Relaxed surfaces of RuPtBi6 (Pmn21)

Miller indices refer to the conventional cell with roughly a = 4.2 Å, b = 9.1 Å, c = 11.6 Å. A slab's termination, or an adsorbate's site, needn't be the most stable one. Unless it was free, the lattice is the bulk crystal's, which may come from another functional.

A (001) slab (12 Bi, 2 Pt and 2 Ru atoms), relaxed in r2SCAN with the first 8 atoms held:
16
Lattice="4.227 0 0 0 8.9564 0 0 0 24.6079" pbc="T T F"
Bi 0 5.62 5.981
Bi 2.113 8.4 6.706
Bi 2.113 3.108 7.005
Pt 2.113 5.767 7.776
Ru 0 7.599 8.299
Bi 0 1.336 9.064
Bi 0 5.139 9.533
Bi 2.113 7.883 10.149
Bi 2.113 2.934 11.974
Bi 0 0.331 12.818
Bi 0 5.748 12.913
Pt 0 3.143 13.788
Ru 2.113 1.253 14.314
Bi 2.113 7.532 15.045
Bi 2.113 3.648 15.55
Bi 0 0.794 16.187

A (001) slab with H added as an adsorbate (24 Bi, 1 H, 4 Pt and 4 Ru atoms), relaxed in r2SCAN with the first 16 atoms held:
33
Lattice="8.454 0 0 0 8.9564 0 0 0 24.6079" pbc="T T F"
Bi 0 5.62 5.981
Bi 4.227 5.62 5.981
Bi 2.113 8.4 6.706
Bi 6.34 8.4 6.706
Bi 2.113 3.108 7.005
Bi 6.34 3.108 7.005
Pt 2.113 5.767 7.776
Pt 6.34 5.767 7.776
Ru 0 7.599 8.299
Ru 4.227 7.599 8.299
Bi 0 1.336 9.064
Bi 4.227 1.336 9.064
Bi 0 5.139 9.533
Bi 4.227 5.139 9.533
Bi 2.113 7.883 10.149
Bi 6.34 7.883 10.149
Bi 2.113 2.577 11.981
Bi 6.34 2.813 12.026
Bi 0.493 5.601 12.907
Bi 3.734 5.601 12.907
Bi 0.009 0.159 12.984
Bi 4.218 0.159 12.984
Pt 0.014 3.025 13.821
Pt 4.213 3.025 13.821
Ru 6.34 1.202 14.368
Ru 2.113 1.164 14.618
Bi 2.113 7.423 15.223
Bi 6.34 7.453 15.173
Bi 6.34 3.639 15.501
Bi 2.113 3.788 15.464
H 2.113 1.483 16.202
Bi 4.422 0.64 16.344
Bi 8.259 0.64 16.344

A (001) slab (24 Bi, 4 Pt and 4 Ru atoms), relaxed in r2SCAN with the first 16 atoms held:
32
Lattice="8.454 0 0 0 8.9564 0 0 0 24.6079" pbc="T T F"
Bi 0 5.62 5.981
Bi 4.227 5.62 5.981
Bi 2.113 8.4 6.706
Bi 6.34 8.4 6.706
Bi 2.113 3.108 7.005
Bi 6.34 3.108 7.005
Pt 2.113 5.767 7.776
Pt 6.34 5.767 7.776
Ru 0 7.599 8.299
Ru 4.227 7.599 8.299
Bi 0 1.336 9.064
Bi 4.227 1.336 9.064
Bi 0 5.139 9.533
Bi 4.227 5.139 9.533
Bi 2.113 7.883 10.149
Bi 6.34 7.883 10.149
Bi 2.113 2.64 11.936
Bi 6.34 2.861 12
Bi 0.503 5.632 12.904
Bi 3.724 5.632 12.904
Bi 4.264 0.172 12.953
Bi 8.417 0.172 12.953
Pt 0.017 3.056 13.768
Pt 4.21 3.056 13.768
Ru 2.113 1.166 14.391
Ru 6.34 1.266 14.369
Bi 2.113 7.523 15.243
Bi 6.34 7.616 15.306
Bi 6.34 3.743 15.422
Bi 2.113 3.612 15.532
Bi 4.279 0.847 16.291
Bi 8.401 0.847 16.291

A (001) slab with O2H added as an adsorbate (24 Bi, 1 H, 2 O, 4 Pt and 4 Ru atoms), relaxed in r2SCAN with the first 16 atoms held:
35
Lattice="8.454 0 0 0 8.9564 0 0 0 24.6079" pbc="T T F"
Bi 0 0.881 5.963
Bi 4.227 0.881 5.963
Bi 2.113 3.727 6.58
Bi 6.34 3.727 6.58
Bi 2.113 7.616 7.101
Bi 6.34 7.616 7.101
Ru 2.113 1.336 7.835
Ru 6.34 1.336 7.835
Pt 0 3.239 8.344
Pt 4.227 3.239 8.344
Bi 0 5.848 9.233
Bi 4.227 5.848 9.233
Bi 0 0.408 9.341
Bi 4.227 0.408 9.341
Bi 2.113 3.013 10.149
Bi 6.34 3.013 10.149
Bi 6.345 7.871 12.043
Bi 2.13 8.022 12.011
Bi 0.057 5.273 12.681
Bi 4.183 5.159 12.759
Bi 4.303 1.343 12.868
Bi 0.052 1.541 13.072
Ru 4.187 7.682 13.875
Ru 0.032 7.825 13.892
Pt 6.36 5.916 14.307
Pt 2.101 5.853 14.48
Bi 6.749 3.36 15.261
Bi 1.497 3.302 15.374
Bi 6.283 8.702 15.361
Bi 2.185 8.848 15.364
Bi 4.217 6.028 16.213
Bi 8.406 6.218 16.21
O 2.573 7.509 17.292
O 3.102 8.385 18.333
H 2.526 8.144 19.07

A (001) slab (24 Bi, 4 Pt and 4 Ru atoms), relaxed in r2SCAN with the first 16 atoms held:
32
Lattice="8.454 0 0 0 8.9564 0 0 0 24.6079" pbc="T T F"
Bi 0 0.881 5.963
Bi 4.227 0.881 5.963
Bi 2.113 3.727 6.58
Bi 6.34 3.727 6.58
Bi 2.113 7.616 7.101
Bi 6.34 7.616 7.101
Ru 2.113 1.336 7.835
Ru 6.34 1.336 7.835
Pt 0 3.239 8.344
Pt 4.227 3.239 8.344
Bi 0 5.848 9.233
Bi 4.227 5.848 9.233
Bi 0 0.408 9.341
Bi 4.227 0.408 9.341
Bi 2.113 3.013 10.149
Bi 6.34 3.013 10.149
Bi 2.131 7.997 11.987
Bi 6.327 7.974 12
Bi 0.03 5.25 12.744
Bi 4.193 5.235 12.783
Bi 4.243 1.412 12.89
Bi 0.075 1.517 13.036
Ru 0.01 7.819 13.822
Ru 4.217 7.768 13.855
Pt 6.345 5.986 14.374
Pt 2.111 5.972 14.489
Bi 2.131 8.853 15.321
Bi 6.328 8.881 15.301
Bi 1.534 3.428 15.388
Bi 6.845 3.462 15.357
Bi 4.273 6.221 16.198
Bi 8.406 6.404 16.262
